Relaxed structures: R-3m Ba3As2O8(01-15) on I-42d CuInSe2(103)

1 cell of Ba3As2O8(01-15) on 1 of CuInSe2(103), with [2-1-10] along [010]; the film is strained by +0.6% and −4.2% in the plane and +1.8% along its normal. The learned potential PET-MAD placed the film on the substrate, for up to three pairs of terminations. DFT then relaxed up to 6 Å on each side of the interface, with the rest of the substrate held and the rest of the film rigid, and the same atoms of each slab alone.

The interface (12 As, 18 Ba, 14 Cu, 14 In, 48 O and 28 Se atoms), relaxed in r2SCAN+rVV10:
134
Lattice="5.7861 0 0 -2.893 10.4423 0 0 0 56" pbc="T T F"
Se 4.511 4.413 7.027
Se 4.524 0.731 7.822
Cu 2.993 5.796 7.891
Cu 3.323 2.751 8.237
In 0.45 9.316 8.966
Se 1.503 6.925 9.143
In -0.106 4.821 9.264
Se 1.427 2.701 9.669
Cu 5.545 0.83 9.975
Se -1.619 9.345 10.535
Cu 2.996 7.281 11.026
Se -1.421 5.368 11.478
In 2.863 3.25 11.763
Se 4.518 1.246 12.149
In 0 9.687 12.585
Se 1.446 7.532 12.889
Cu 0 5.668 13.389
Se 1.272 3.658 13.791
Cu 0 1.649 14.193
Se -1.446 10.227 14.693
In 2.893 8.072 14.998
Se -1.272 6.063 15.4
In 2.893 4.053 15.802
Se 4.34 1.898 16.107
Cu 2.893 0.034 16.606
Se 1.272 8.467 17.008
Cu 0 6.458 17.411
Se 1.446 4.593 17.91
In 0 2.439 18.215
Se 1.621 0.429 18.617
In 2.893 8.862 19.019
Se -1.446 6.707 19.324
Cu 2.893 4.843 19.824
Se 4.165 2.834 20.226
Cu 2.893 0.824 20.628
Se 1.446 9.402 21.127
In 0 7.248 21.432
Se 1.621 5.238 21.834
In 0 3.229 22.237
Se 1.446 1.074 22.542
Cu 2.893 9.652 23.041
Se -1.621 7.643 23.443
Cu 2.84 5.68 23.869
Se 4.281 3.785 24.283
In 2.912 1.583 24.624
Se 1.628 10.011 25.033
In -0.07 8.085 25.53
Se 1.414 5.924 25.802
Cu -0.014 4.027 26.123
Se 1.19 1.991 26.544
Cu -2.852 10.36 27.078
Se -1.414 8.537 27.743
In 2.945 6.397 27.854
Se -1.217 4.427 28.148
In 3.031 2.353 28.319
Se 4.163 0.154 28.772
O 2.196 6.244 29.931
O 1.779 2.705 30.135
O 4.417 2.867 30.908
O 2.922 8.696 30.895
Ba -0.034 8.881 31.179
Ba 0.249 4.749 31.256
As 2.776 7.082 31.313
As 2.882 2.554 31.439
Ba 0.019 0.755 31.497
O 2.773 0.952 31.968
O -1.54 6.573 31.963
O 1.525 6.846 32.439
O 2.378 3.581 32.666
O -0.163 2.133 33.616
O -1.561 9.566 33.619
O 1.44 9.626 33.592
O -0.111 4.876 34.083
Ba 2.825 5.253 34.555
As 2.817 9.421 34.553
Ba 2.82 1.121 34.724
Ba -0.052 7.508 34.74
As -0.092 3.326 34.786
O 2.808 7.839 35.167
O 1.296 3.152 35.747
O 4.306 3.156 35.747
O 5.695 0.057 35.856
O -0.094 9.131 36.746
O -1.479 6.037 36.852
O 1.296 6.036 36.853
O 2.805 1.292 37.436
As -0.092 5.829 37.815
Ba -0.092 1.659 37.854
Ba 2.802 7.999 37.945
Ba 2.802 3.899 38.032
As -0.091 10.17 38.074
O -0.093 4.264 38.451
O -1.48 9.966 39.035
O 1.296 9.962 39.035
O -0.091 6.867 39.144
O 2.799 5.498 40.034
O 1.414 2.404 40.14
O 4.189 2.403 40.142
O 2.805 8.102 40.724
As 2.801 2.196 41.103
Ba -0.092 8.469 41.142
Ba -0.091 4.367 41.233
Ba 5.695 0.267 41.32
As 2.802 6.537 41.362
O 2.8 0.631 41.739
O -1.597 6.329 42.323
O 1.413 6.333 42.323
O 2.802 3.234 42.432
O -0.094 1.866 43.322
O -1.597 9.213 43.429
O 1.414 9.214 43.428
O -0.069 4.518 44.007
Ba 2.813 4.884 44.366
As 2.8 9.037 44.391
Ba 2.797 0.729 44.547
As -0.098 2.938 44.621
Ba -0.078 7.112 44.691
O 2.791 7.484 45.078
O 4.292 2.72 45.55
O 1.288 2.743 45.585
O 2.769 10.183 45.621
O -0.28 8.864 46.543
O -1.472 5.476 46.619
O 1.272 5.676 46.995
O 2.856 1.02 47.426
Ba -0.104 1.145 47.73
Ba 2.758 3.547 47.691
As -0.211 5.351 47.785
Ba 3.006 7.675 47.86
As -0.094 9.814 47.942
O -0.131 3.732 48.332
O 1.377 9.544 48.688
O -1.491 9.723 48.862
O -0.625 6.44 48.968

The strained slab of R-3m Ba3As2O8(01-15) alone (12 As, 18 Ba and 48 O atoms), relaxed in r2SCAN+rVV10:
78
Lattice="5.7861 0 0 -2.893 10.4423 0 0 0 32" pbc="T T F"
O 2.278 5.901 6.641
O 1.383 2.645 6.747
O 4.251 2.802 6.895
O 2.735 8.612 7.268
As 2.786 2.539 7.652
Ba 0.079 4.681 7.754
As 2.668 6.996 7.823
Ba -0.121 0.763 7.869
Ba -0.151 8.802 7.893
O 2.837 0.889 8.164
O -1.639 6.686 8.623
O 1.4 6.873 8.979
O 2.622 3.484 9.057
O -0.137 2.179 9.973
O -1.623 9.613 10.006
O 1.387 9.64 10.036
O -0.112 4.875 10.517
Ba 2.797 5.245 10.907
Ba 2.782 1.188 11.044
As 2.78 9.42 10.972
As -0.107 3.324 11.204
Ba -0.099 7.476 11.227
O 2.804 7.844 11.586
O 1.282 3.145 12.162
O 4.292 3.149 12.161
O 5.68 0.05 12.27
O -0.108 9.123 13.16
O -1.494 6.029 13.267
O 1.281 6.028 13.268
O 2.79 1.285 13.85
As -0.107 5.822 14.229
Ba -0.106 1.652 14.268
Ba 2.787 3.892 14.447
Ba 2.788 7.992 14.359
As -0.106 10.163 14.488
O -0.107 4.257 14.866
O -1.494 9.959 15.449
O 1.282 9.955 15.45
O -0.106 6.86 15.558
O 2.785 5.491 16.448
O 1.399 2.397 16.555
O 4.174 2.396 16.556
O 2.79 8.095 17.138
As 2.786 2.189 17.517
Ba -0.105 4.359 17.647
Ba -0.106 8.461 17.556
Ba 5.68 0.259 17.735
As 2.787 6.53 17.776
O 2.786 0.624 18.154
O -1.611 6.322 18.738
O 1.399 6.326 18.737
O 2.787 3.227 18.846
O -0.108 1.858 19.736
O -1.612 9.205 19.844
O 1.399 9.207 19.843
O -0.084 4.51 20.422
Ba 2.798 4.877 20.78
As 2.785 9.03 20.805
Ba 2.782 0.722 20.961
As -0.112 2.931 21.035
Ba -0.092 7.105 21.105
O 2.776 7.477 21.492
O 1.273 2.735 21.999
O 4.277 2.712 21.964
O 2.754 10.176 22.036
O -1.487 5.469 23.033
O -0.294 8.856 22.957
O 1.257 5.668 23.409
O 2.841 1.012 23.84
Ba -0.119 1.138 24.144
Ba 2.744 3.54 24.105
As -0.226 5.343 24.199
Ba 2.992 7.667 24.274
As -0.109 9.806 24.357
O -0.145 3.724 24.746
O 1.362 9.536 25.102
O -1.505 9.716 25.276
O -0.64 6.433 25.382

The interface (12 As, 18 Ba, 14 Cu, 14 In, 48 O and 28 Se atoms), relaxed in r2SCAN+rVV10:
134
Lattice="5.7861 0 0 -2.893 10.4423 0 0 0 56" pbc="T T F"
Se 1.65 6.345 7.064
Se 1.608 2.144 7.887
In 0.486 4.49 8.122
Se -1.49 8.426 8.79
In 0.384 0.287 9.116
Cu 2.697 6.506 9.162
Se 4.181 4.542 9.68
Cu 2.765 2.543 9.962
Se 4.184 0.664 10.671
In -0.015 8.8 10.88
Se 1.637 6.852 11.326
In -0.037 4.88 11.732
Se 1.446 2.746 12.007
Cu -0.003 0.86 12.483
Se -1.621 9.291 12.926
Cu 2.893 7.282 13.328
Se -1.446 5.418 13.828
In 2.893 3.263 14.133
Se 4.514 1.254 14.535
In 0 9.687 14.937
Se 1.446 7.532 15.242
Cu 0 5.668 15.741
Se 1.272 3.658 16.143
Cu 0 1.649 16.546
Se -1.446 10.227 17.045
In 2.893 8.072 17.35
Se -1.272 6.063 17.752
In 2.893 4.053 18.154
Se 4.34 1.898 18.459
Cu 2.893 0.034 18.959
Se 1.272 8.467 19.361
Cu 0 6.458 19.763
Se 1.446 4.593 20.262
In 0 2.439 20.567
Se 1.621 0.429 20.969
In 2.893 8.862 21.372
Se -1.446 6.707 21.677
Cu 2.893 4.843 22.176
Se 4.165 2.834 22.578
Cu 2.893 0.824 22.98
Se 1.446 9.402 23.48
In 0 7.248 23.785
Se 1.646 5.27 24.197
In 0.009 3.266 24.558
Se 1.408 1.078 24.817
Cu 3.069 9.515 25.265
Se -1.524 7.576 25.96
Cu 2.744 5.682 26.302
Se 4.256 3.808 26.584
In 2.893 1.585 26.884
Se 1.63 10.011 27.149
Cu 0.364 3.987 27.916
In 0.265 7.963 27.928
Se 1.645 5.868 28.425
Cu 5.178 0.94 28.858
Se 1.377 2.087 28.889
O -0.121 8.441 30.1
O 4.046 0.976 30.443
O 2.697 8.561 30.512
O 4.17 3.824 30.849
As 1.204 8.316 31.206
Ba 1.394 0.008 31.422
Ba 1.235 4.129 31.36
Ba -1.709 6.441 31.379
As 4.141 2.271 31.519
O 1.135 6.715 31.784
O -0.234 2.053 32.448
O 2.771 2.115 32.519
O 0.879 9.294 32.542
O -1.786 7.944 33.502
O -0.321 4.937 33.573
O 2.707 4.955 33.554
O 1.177 0.18 34.123
Ba 4.085 0.544 34.525
As 4.08 4.725 34.521
Ba 1.182 6.905 34.618
Ba 1.191 2.795 34.748
As -1.721 9.055 34.766
O 4.075 3.15 35.141
O -0.333 8.877 35.722
O 2.677 8.882 35.722
O 4.065 5.782 35.831
O 1.17 4.414 36.721
O -0.215 1.32 36.827
O 2.559 1.319 36.828
O 1.175 7.017 37.411
As 1.171 1.112 37.79
Ba -1.721 7.384 37.828
Ba 4.066 3.282 37.92
As 1.172 5.453 38.048
Ba 1.172 9.624 38.007
O -1.722 9.989 38.426
O -0.216 5.249 39.01
O 2.56 5.245 39.01
O 1.172 2.15 39.119
O 4.063 0.781 40.009
O -0.215 8.129 40.115
O 2.559 8.128 40.116
O 4.068 3.385 40.699
Ba 1.172 3.752 41.117
As 1.171 7.922 41.078
Ba -1.72 10.092 41.208
As 4.065 1.82 41.337
Ba 4.065 5.992 41.295
O 1.171 6.357 41.714
O -0.333 1.612 42.298
O 2.677 1.616 42.298
O 1.172 8.96 42.407
O -1.723 7.591 43.297
O -0.334 4.496 43.404
O 2.678 4.497 43.403
O -1.699 10.243 43.982
Ba 4.076 0.167 44.341
As 4.063 4.32 44.366
Ba 1.167 6.454 44.522
As -1.727 8.663 44.596
Ba 1.186 2.395 44.666
O 4.054 2.767 45.053
O 2.662 8.445 45.525
O 4.032 5.466 45.596
O -0.342 8.468 45.56
O 0.984 4.147 46.518
O -0.209 0.759 46.594
O 2.535 0.959 46.97
O 1.227 6.745 47.401
Ba -1.734 6.87 47.705
Ba 1.129 9.273 47.666
As 1.052 0.634 47.759
Ba 4.27 2.958 47.834
As 1.17 5.096 47.917
O -1.76 9.457 48.307
O 2.64 4.827 48.663
O -0.227 5.006 48.837
O 0.639 1.723 48.943
